Relaxed crystal structures

RbAg2FeV2O8 (P-3), relaxed in r2SCAN+U:
{"group": "P-3", "cell": {"a": 5.464, "c": 7.43}, "sites": [["Rb", "1a", 0, 0, 0], ["Ag", "2d", "1/3", "2/3", 0.2667], ["Fe", "1b", 0, 0, 0.5], ["V", "2d", "1/3", "2/3", 0.7303], ["O", "2d", "1/3", "2/3", 0.9533], ["O", "6g", 0.0786, 0.3319, 0.6572]]}

AgFe5O8 (R-3m), relaxed in r2SCAN+U:
{"group": "R-3m", "cell": {"a": 6.02, "c": 14.953}, "sites": [["Ag", "3a", 0, 0, 0], ["Fe", "9d", 0.5, 0, 0.5], ["Fe", "6c", 0, 0, 0.3813], ["O", "6c", 0, 0, 0.2462], ["O", "18h", 0.1677, 0.8323, 0.0975]]}

Fe3VO6 (P1), relaxed in r2SCAN+U:
{"group": "P1", "cell": {"a": 3.084, "b": 5.963, "c": 6.419, "alpha": 103.69, "beta": 103.65, "gamma": 90.76}, "sites": [["Fe", "1a", 0, 0, 0], ["Fe", "1a", 0.1716, 0.5851, 0.3633], ["Fe", "1a", 0.4252, 0.4788, 0.8622], ["V", "1a", 0.7334, 0.1106, 0.5011], ["O", "1a", 0.2488, 0.3547, 0.5285], ["O", "1a", 0.2502, 0.9004, 0.505], ["O", "1a", 0.5802, 0.5341, 0.1895], ["O", "1a", 0.589, 0.0504, 0.1755], ["O", "1a", 0.8977, 0.228, 0.8321], ["O", "1a", 0.9371, 0.6838, 0.8578]]}

Fe3VO6 (P1), relaxed in r2SCAN+U:
{"group": "P1", "cell": {"a": 5.947, "b": 5.975, "c": 6.429, "alpha": 102.3, "beta": 102.05, "gamma": 90.02}, "sites": [["Fe", "1a", 0.058, 0.308, 0.173], ["Fe", "1a", 0.6954, 0.9438, 0.8278], ["Fe", "1a", 0.6397, 0.3653, 0.5029], ["Fe", "1a", 0.5233, 0.4784, 0.0033], ["Fe", "1a", 0.166, 0.1688, 0.6767], ["Fe", "1a", 0.1678, 0.6676, 0.6995], ["V", "1a", 0.835, 0.8353, 0.3224], ["V", "1a", 0.3385, 0.8316, 0.308], ["O", "1a", 0.7556, 0.2467, -0.0025], ["O", "1a", 0.2789, 0.7281, 0.0075], ["O", "1a", 0.2635, 0.2601, 0.992], ["O", "1a", 0.7435, 0.7403, 0.0126], ["O", "1a", 0.0929, 0.0744, 0.3389], ["O", "1a", 0.9334, 0.9099, 0.6628], ["O", "1a", 0.5935, 0.5862, 0.3264], ["O", "1a", 0.4111, 0.4121, 0.6734], ["O", "1a", 0.0934, 0.6152, 0.3484], ["O", "1a", 0.3907, 0.9059, 0.6528], ["O", "1a", 0.5986, 0.0528, 0.3592], ["O", "1a", 0.9432, 0.4099, 0.65]]}

Fe2O3 (P-1), relaxed in r2SCAN+U:
{"group": "P-1", "cell": {"a": 5.106, "b": 5.863, "c": 8.512, "alpha": 89.12, "beta": 65.11, "gamma": 73.08}, "sites": [["Fe", "2i", -0.0055, 0.2608, 0.1268], ["Fe", "2i", 0.3478, 0.6733, 0.1488], ["Fe", "2i", 0.6543, 0.8447, 0.3222], ["Fe", "1g", 0, 0.5, 0.5], ["Fe", "1b", 0, 0, 0.5], ["O", "2i", -0.0072, 0.5198, 0.2652], ["O", "2i", -0.0056, -0.0054, 0.2538], ["O", "2i", 0.6651, 0.3544, 0.0734], ["O", "2i", 0.3301, 0.1771, 0.9085], ["O", "2i", 0.3141, 0.685, 0.3991], ["O", "2i", 0.3153, 0.1621, 0.4413]]}
